Relaxed point defects in MgCu2In2S5 (C2221)

Each is one defect in a periodic cell, named by the atoms that it adds and removes. Nearby atoms may have rearranged, and its site needn't be the most stable one. Unless it was free, the lattice is the bulk crystal's, which may come from another functional.

One Cu vacancy (Cu15In16Mg8S40), relaxed in r2SCAN:
79
Lattice="0 -11.1288 0 0 5.5644 11.0953 -13.9274 -8.3466 -16.6429" pbc="T T T"
Cu -12.551 -13.914 -13.869
Cu -12.547 -8.344 -13.873
S -11.169 -12.521 -12.639
S -11.176 -6.947 -12.634
S -13.92 -9.59 -12.488
In -12.57 -16.691 -11.096
In -9.794 -13.915 -11.095
In -12.543 -11.127 -11.095
In -9.794 -8.339 -11.094
S -13.92 -12.663 -9.702
S -8.414 -12.454 -9.651
S -11.176 -15.307 -9.556
S -11.169 -9.733 -9.551
S -8.41 -6.88 -9.644
Cu -12.546 -13.91 -8.318
Cu -9.776 -11.127 -8.323
Cu -12.552 -8.34 -8.322
Cu -9.783 -5.559 -8.317
S -11.163 -12.517 -7.088
S -11.173 -6.95 -7.087
S -8.413 -9.797 -7.001
S -8.404 -4.244 -7.002
Mg -6.937 -11.137 -5.571
In -9.774 -13.909 -5.547
In -12.551 -11.131 -5.549
In -9.792 -8.345 -5.547
In -12.551 -5.557 -5.547
Mg -6.938 -5.551 -5.524
S -5.517 -9.665 -4.217
S -5.527 -4.105 -4.23
S -8.404 -12.444 -4.093
S -8.413 -6.892 -4.094
S -11.172 -9.74 -4.008
S -11.163 -4.172 -4.007
Cu -9.782 -11.131 -2.778
In -4.103 -11.147 -2.799
Mg -6.957 -8.342 -2.767
Cu -9.777 -5.562 -2.77
In -4.173 -5.533 -2.804
Mg -6.943 -2.805 -2.792
S -8.41 -9.808 -1.451
S -8.414 -4.235 -1.443
S -5.507 -7.024 -1.314
S -5.516 -1.45 -1.331
S -2.764 -9.728 -1.224
S -2.752 -4.177 -1.246
Mg -6.946 -11.126 0.001
Cu -1.389 -11.127 0
Cu -4.142 -8.339 0.023
Mg -6.953 -5.562 0.001
Cu -1.39 -5.562 0
Cu -4.142 -2.784 -0.021
S -2.752 -6.946 1.247
S -2.764 -1.395 1.225
S -5.516 -9.673 1.332
S -5.507 -4.1 1.315
S 0.001 -9.888 1.384
S 0.001 -4.326 1.386
In -1.414 -8.373 2.799
Mg -6.943 -8.319 2.794
In -4.172 -5.591 2.805
Mg -6.957 -2.781 2.767
In -1.396 -2.782 2.771
In -4.103 0.023 2.8
S -5.525 -7.02 4.23
S -0.009 -6.796 4.155
S -5.517 -1.459 4.217
S -2.757 -4.172 4.314
S -2.756 1.391 4.323
Cu -4.145 -2.778 5.549
Cu -1.39 0.008 5.52
Cu -1.391 -5.566 5.575
S -2.757 -6.951 6.772
S -2.756 -1.385 6.782
S -0.008 1.237 6.94
In -1.397 -2.777 8.324
In -1.415 2.814 8.296
S 0 -1.234 9.709
S 0.001 4.329 9.71
